Relaxed structures: V2SiN2S2

Films of V2SiN2S2 with (11-20) faces were cut to different thicknesses. Each has the bulk's composition, and bare surfaces. Indices refer to the conventional cell of the ordered crystal (P-6m2). The in-plane lattice was held at the bulk's, and all atoms relaxed.

The (11-20) surface of V2SiN2S2 (P-6m2), 4.5 Å film, relaxed in r2SCAN (VASP):
21
Lattice="10.3153 0 0 0 5.2085 0 0 0 15.9915" pbc="T T F"
S 3.198 2.068 5.561
S 7.118 2.068 5.561
Si 5.158 2.541 6.526
N 5.158 4.2 6.557
N 0 2.731 6.664
V 1.431 1.423 6.83
V 8.884 1.423 6.83
N 0 0.258 7.996
N 5.158 1.591 7.996
V 1.14 3.614 7.996
V 9.175 3.614 7.996
Si 5.158 5.04 7.996
S 2.787 5.137 7.996
S 7.528 5.137 7.996
V 1.431 1.423 9.162
V 8.884 1.423 9.162
N 0 2.731 9.327
N 5.158 4.2 9.434
Si 5.158 2.541 9.466
S 3.198 2.068 10.431
S 7.118 2.068 10.431

The (11-20) surface of V2SiN2S2 (P-6m2), 4.5 Å film, relaxed in PBEsol (Quantum ESPRESSO):
21
Lattice="10.2451 0 0 0 5.18 0 0 0 15.9915" pbc="T T F"
S 3.154 2.057 5.575
S 7.091 2.057 5.575
Si 5.123 2.531 6.518
N 5.123 4.198 6.535
N 0 2.717 6.682
V 1.405 1.399 6.838
V 8.84 1.399 6.838
N 0 0.24 7.996
N 5.123 1.595 7.996
V 1.143 3.589 7.996
V 9.102 3.589 7.996
Si 5.123 5.018 7.996
S 2.777 5.116 7.996
S 7.468 5.116 7.996
V 1.405 1.399 9.154
V 8.84 1.399 9.154
N 0 2.717 9.309
Si 5.123 2.531 9.473
N 5.123 4.198 9.457
S 3.154 2.057 10.417
S 7.091 2.057 10.417

The (11-20) surface of V2SiN2S2 (P-6m2), 6.0 Å film, relaxed in r2SCAN (VASP):
28
Lattice="10.3153 0 0 0 5.2085 0 0 0 17.4873" pbc="T T F"
S 3.139 2.144 5.56
S 7.176 2.144 5.56
Si 5.158 2.551 6.497
V 1.283 1.298 6.646
V 9.032 1.298 6.646
N 5.158 4.188 6.627
N 0 2.7 6.838
N 0 0.253 7.929
S 2.732 5.194 7.858
S 7.583 5.194 7.858
N 5.158 1.643 7.993
Si 5.158 5.104 7.979
V 1.202 3.545 8.125
V 9.113 3.545 8.125
V 1.202 0.94 9.362
V 9.113 0.94 9.362
Si 5.158 2.5 9.509
N 5.158 4.247 9.494
S 2.732 2.589 9.629
S 7.583 2.589 9.629
N 0 2.857 9.558
N 0 0.095 10.649
V 1.283 3.903 10.842
V 9.032 3.903 10.842
N 5.158 1.583 10.86
Si 5.158 5.156 10.991
S 3.139 4.749 11.928
S 7.176 4.749 11.928

The (11-20) surface of V2SiN2S2 (P-6m2), 6.0 Å film, relaxed in PBEsol (Quantum ESPRESSO):
28
Lattice="10.2451 0 0 0 5.18 0 0 0 17.4873" pbc="T T F"
S 3.092 2.137 5.588
S 7.153 2.137 5.588
Si 5.123 2.55 6.49
N 5.123 4.199 6.587
V 1.271 1.266 6.677
V 8.974 1.266 6.677
N 0 2.652 6.884
N 0 0.215 7.949
S 2.735 5.171 7.876
S 7.51 5.171 7.876
N 5.123 1.66 7.997
Si 5.123 5.094 7.968
V 1.203 3.53 8.129
V 9.042 3.53 8.129
V 1.203 0.94 9.359
V 9.042 0.94 9.359
Si 5.123 2.504 9.52
N 0 2.805 9.538
N 5.123 4.25 9.491
S 2.735 2.581 9.611
S 7.51 2.581 9.611
N 0 0.062 10.604
V 1.271 3.856 10.81
V 8.974 3.856 10.81
N 5.123 1.609 10.9
Si 5.123 5.14 10.997
S 3.092 4.727 11.899
S 7.153 4.727 11.899

The (11-20) surface of V2SiN2S2 (P-6m2), 7.5 Å film, relaxed in r2SCAN (VASP):
35
Lattice="10.3153 0 0 0 5.2085 0 0 0 18.9831" pbc="T T F"
S 3.153 2.1 5.573
S 7.163 2.1 5.573
Si 5.158 2.541 6.493
N 5.158 4.174 6.626
V 1.266 1.28 6.687
V 9.049 1.28 6.687
N 0 2.682 6.832
S 2.727 0.006 7.882
S 7.588 0.006 7.882
Si 5.158 5.116 7.949
N 0 0.191 8.016
N 5.158 1.647 8.027
V 1.223 3.543 8.094
V 9.092 3.543 8.094
V 1.271 0.955 9.492
V 9.044 0.955 9.492
S 2.782 2.636 9.492
Si 5.158 2.562 9.492
S 7.534 2.636 9.492
N 0 2.786 9.492
N 5.158 4.314 9.492
V 1.223 3.543 10.889
V 9.092 3.543 10.889
N 0 0.191 10.967
N 5.158 1.647 10.956
Si 5.158 5.116 11.034
S 2.727 0.006 11.101
S 7.588 0.006 11.101
N 0 2.682 12.151
V 1.266 1.28 12.296
V 9.049 1.28 12.296
N 5.158 4.174 12.357
Si 5.158 2.541 12.49
S 3.153 2.1 13.41
S 7.163 2.1 13.41

The (11-20) surface of V2SiN2S2 (P-6m2), 7.5 Å film, relaxed in PBEsol (Quantum ESPRESSO):
35
Lattice="10.2451 0 0 0 5.18 0 0 0 18.9831" pbc="T T F"
S 3.093 2.106 5.615
S 7.152 2.106 5.615
Si 5.123 2.54 6.486
N 5.123 4.186 6.584
V 1.251 1.239 6.73
V 8.994 1.239 6.73
N 0 2.634 6.884
S 2.73 0.006 7.911
S 7.515 0.006 7.911
Si 5.123 5.102 7.94
N 0 0.161 8.048
N 5.123 1.66 8.022
V 1.225 3.525 8.107
V 9.02 3.525 8.107
V 1.266 0.947 9.492
V 8.979 0.947 9.492
S 2.773 2.621 9.492
Si 5.123 2.563 9.492
S 7.473 2.621 9.492
N 0 2.763 9.492
N 5.123 4.307 9.492
N 0 0.161 10.935
V 1.225 3.525 10.876
V 9.02 3.525 10.876
N 5.123 1.66 10.961
Si 5.123 5.102 11.043
S 2.73 0.006 11.072
S 7.515 0.006 11.072
N 0 2.634 12.099
V 1.251 1.239 12.253
V 8.994 1.239 12.253
N 5.123 4.186 12.399
Si 5.123 2.54 12.497
S 3.093 2.106 13.368
S 7.152 2.106 13.368
